Relaxed surfaces of IrTaW2 (P4/nmm)

Miller indices refer to the conventional cell with roughly a = 3.2 Å, c = 12.8 Å. A slab's termination, or an adsorbate's site, needn't be the most stable one. Unless it was free, the lattice is the bulk crystal's, which may come from another functional.

A (001) slab (2 Ir, 2 Ta and 4 W atoms), relaxed in r2SCAN:
8
Lattice="3.2166 0 0 0 3.2166 0 0 0 25.5087" pbc="T T F"
Ir 2.412 2.412 7.467
Ta 0.804 0.804 8.737
W 2.412 2.412 10.437
W 0.804 0.804 11.937
W 2.412 2.412 13.572
W 0.804 0.804 15.072
Ta 2.412 2.412 16.771
Ir 0.804 0.804 18.042

A (001) slab with H2O added as an adsorbate (2 H, 8 Ir, 1 O, 8 Ta and 16 W atoms), relaxed in r2SCAN with the first 16 atoms held:
35
Lattice="6.4333 0 0 0 6.4333 0 0 0 25.5087" pbc="T T F"
Ir 2.412 2.412 6.217
Ir 5.629 2.412 6.217
Ir 2.412 5.629 6.217
Ir 5.629 5.629 6.217
Ta 0.804 0.804 7.487
Ta 4.021 0.804 7.487
Ta 0.804 4.021 7.487
Ta 4.021 4.021 7.487
W 2.412 2.412 9.187
W 5.629 2.412 9.187
W 2.412 5.629 9.187
W 5.629 5.629 9.187
W 0.804 0.804 10.687
W 4.021 0.804 10.687
W 0.804 4.021 10.687
W 4.021 4.021 10.687
W 2.413 2.413 12.322
W 5.628 2.413 12.322
W 2.413 5.628 12.323
W 5.629 5.628 12.323
W 0.804 0.801 13.829
W 4.021 0.802 13.821
W 0.804 4.02 13.821
W 4.021 4.022 13.824
Ta 2.409 2.41 15.521
Ta 5.633 2.41 15.521
Ta 2.41 5.633 15.527
Ta 5.632 5.633 15.527
Ir 0.805 0.81 16.826
Ir 4.021 0.82 16.786
Ir 0.805 4.022 16.784
Ir 4.021 4.003 16.791
O 0.803 1.132 19.078
H 0.016 1.687 19.192
H 1.555 1.735 19.186

A (001) slab with H2O added as an adsorbate (2 H, 8 Ir, 1 O, 8 Ta and 16 W atoms), relaxed in r2SCAN with the first 16 atoms held:
35
Lattice="6.4333 0 0 0 6.4333 0 0 0 25.5087" pbc="T T F"
Ir 2.412 2.412 6.217
Ir 5.629 2.412 6.217
Ir 2.412 5.629 6.217
Ir 5.629 5.629 6.217
Ta 0.804 0.804 7.487
Ta 4.021 0.804 7.487
Ta 0.804 4.021 7.487
Ta 4.021 4.021 7.487
W 2.412 2.412 9.187
W 5.629 2.412 9.187
W 2.412 5.629 9.187
W 5.629 5.629 9.187
W 0.804 0.804 10.687
W 4.021 0.804 10.687
W 0.804 4.021 10.687
W 4.021 4.021 10.687
W 2.413 2.412 12.321
W 5.629 2.412 12.321
W 2.412 5.629 12.324
W 5.63 5.629 12.324
W 0.805 0.803 13.825
W 4.021 0.801 13.823
W 0.805 4.022 13.825
W 4.021 4.024 13.823
Ta 2.418 2.412 15.51
Ta 5.625 2.412 15.51
Ta 2.408 5.629 15.534
Ta 5.639 5.629 15.533
Ir 0.804 0.818 16.795
Ir 4.021 0.813 16.784
Ir 0.804 4.007 16.795
Ir 4.021 4.012 16.784
H 2.054 1.658 19.17
H 2.054 3.167 19.17
O 1.465 2.412 19.322

A (001) slab with NH3 added as an adsorbate (3 H, 8 Ir, 1 N, 8 Ta and 16 W atoms), relaxed in r2SCAN with the first 16 atoms held:
36
Lattice="6.4333 0 0 0 6.4333 0 0 0 25.5087" pbc="T T F"
Ir 2.412 2.412 6.217
Ir 5.629 2.412 6.217
Ir 2.412 5.629 6.217
Ir 5.629 5.629 6.217
Ta 0.804 0.804 7.487
Ta 4.021 0.804 7.487
Ta 0.804 4.021 7.487
Ta 4.021 4.021 7.487
W 2.412 2.412 9.187
W 5.629 2.412 9.187
W 2.412 5.629 9.187
W 5.629 5.629 9.187
W 0.804 0.804 10.687
W 4.021 0.804 10.687
W 0.804 4.021 10.687
W 4.021 4.021 10.687
W 2.414 2.414 12.322
W 5.628 2.414 12.322
W 2.414 5.628 12.322
W 5.628 5.628 12.322
W 0.804 0.805 13.826
W 4.021 0.804 13.819
W 0.804 4.02 13.819
W 4.021 4.021 13.825
Ta 2.408 2.407 15.526
Ta 5.633 2.408 15.526
Ta 2.408 5.634 15.524
Ta 5.634 5.633 15.525
Ir 4.022 0.8 16.786
Ir 0.806 4.019 16.785
Ir 4.019 4.025 16.801
Ir 0.804 0.804 16.854
N 0.817 0.779 19.016
H 1.57 0.182 19.343
H 6.365 0.42 19.359
H 0.957 1.72 19.371
